Relaxed structures: Im-3m Mo(111) on Fd-3m TiW(111) [bcc (111)]

1 cell of Mo(111) on 1 of TiW(111), with [01-1] along [10-1]; the film is strained by +0.7% and +0.7% in the plane and −0.4% along its normal. The learned potential PET-MAD placed the film on the substrate, for up to three pairs of terminations. DFT then relaxed up to 6 Å on each side of the interface, with the rest of the substrate held and the rest of the film rigid, and the same atoms of each slab alone.

The interface (Mo13Ti8W8), relaxed in r2SCAN+rVV10:
29
Lattice="4.4839 0 0 -2.2419 3.8831 0 0 0 38.4" pbc="T T F"
Ti -0.005 2.585 6.721
Ti 2.243 3.88 7.586
W 2.246 1.294 8.338
W -0.001 2.588 9.297
Ti 2.24 3.882 10.239
Ti 2.242 1.294 11.148
W 0 2.589 12.046
W 0 0 12.961
Ti 2.242 1.294 13.877
Ti 0 2.589 14.792
W 4.47 0.009 15.714
W 2.228 1.304 16.617
Ti -0.027 2.605 17.522
Ti 4.45 0.021 18.456
W 2.213 1.313 19.326
W -0.022 2.603 20.241
Mo 4.46 0.015 21.153
Mo 2.225 1.306 22.039
Mo -0.013 2.598 22.956
Mo 4.479 0.004 23.831
Mo 2.239 1.298 24.737
Mo -0.002 2.591 25.622
Mo -2.238 3.882 26.522
Mo 2.248 1.294 27.473
Mo 0.007 2.589 28.366
Mo 0.009 0 29.253
Mo 2.251 1.294 30.247
Mo 0.008 2.59 30.955
Mo 0.012 0.001 31.674

The strained slab of Im-3m Mo(111) alone (Mo13), relaxed in r2SCAN+rVV10:
13
Lattice="4.4839 0 0 -2.2419 3.8831 0 0 0 24" pbc="T T F"
Mo 4.434 0.034 6.85
Mo 2.215 1.316 7.577
Mo -0.044 2.62 8.289
Mo 4.457 0.021 9.289
Mo 2.222 1.312 10.169
Mo -0.022 2.608 11.084
Mo 4.47 0.013 11.988
Mo 2.23 1.308 12.939
Mo -0.011 2.603 13.832
Mo 4.474 0.014 14.719
Mo 2.233 1.308 15.713
Mo -0.01 2.604 16.421
Mo -0.006 0.015 17.14

The interface (Mo13Ti8W8), relaxed in r2SCAN+rVV10:
29
Lattice="4.4839 0 0 -2.2419 3.8831 0 0 0 38.4" pbc="T T F"
Ti -2.238 3.881 6.678
W 2.247 1.287 7.676
W 0.003 2.584 8.371
Ti 0 0 9.346
Ti 2.242 1.294 10.289
W -0.001 2.588 11.182
W 0 0 12.091
Ti 2.242 1.294 13.007
Ti 0 2.589 13.922
W 0 0 14.837
W 2.249 1.291 15.756
Ti 0.005 2.586 16.655
Ti 4.468 0.009 17.565
W 2.226 1.304 18.507
W -0.013 2.596 19.358
Ti 4.465 0.011 20.315
Mo 2.22 1.306 21.212
Mo -0.014 2.596 22.061
Mo 4.468 0.008 23.034
Mo 2.239 1.296 23.878
Mo -0.005 2.591 24.795
Mo 4.482 0.001 25.665
Mo 2.248 1.29 26.567
Mo 0.008 2.585 27.519
Mo -2.234 3.88 28.412
Mo 2.252 1.291 29.298
Mo 0.011 2.585 30.293
Mo -2.232 3.881 31
Mo 2.256 1.292 31.719

The interface (Mo13Ti8W8), relaxed in r2SCAN+rVV10:
29
Lattice="4.4839 0 0 -2.2419 3.8831 0 0 0 38.4" pbc="T T F"
W 2.242 3.878 6.8
W 2.245 1.29 7.51
Ti 0.002 2.585 8.197
Ti 2.242 3.882 9.272
W 2.241 1.292 10.166
W -0.001 2.588 11.072
Ti 0 0 11.978
Ti 2.242 1.294 12.893
W 0 2.589 13.809
W 0 0 14.724
Ti 2.248 1.291 15.653
Ti -0.016 2.598 16.529
W 4.46 0.013 17.464
W 2.216 1.309 18.38
Ti -0.043 2.613 19.267
Ti 4.437 0.026 20.198
Mo 2.197 1.32 21.061
Mo -0.039 2.611 21.975
Mo 4.448 0.02 22.905
Mo 2.216 1.309 23.772
Mo -0.024 2.602 24.663
Mo 4.461 0.013 25.541
Mo 2.227 1.302 26.441
Mo -0.013 2.597 27.392
Mo 4.472 0.009 28.285
Mo 2.232 1.303 29.172
Mo -0.01 2.596 30.166
Mo 4.473 0.01 30.873
Mo 2.235 1.303 31.593
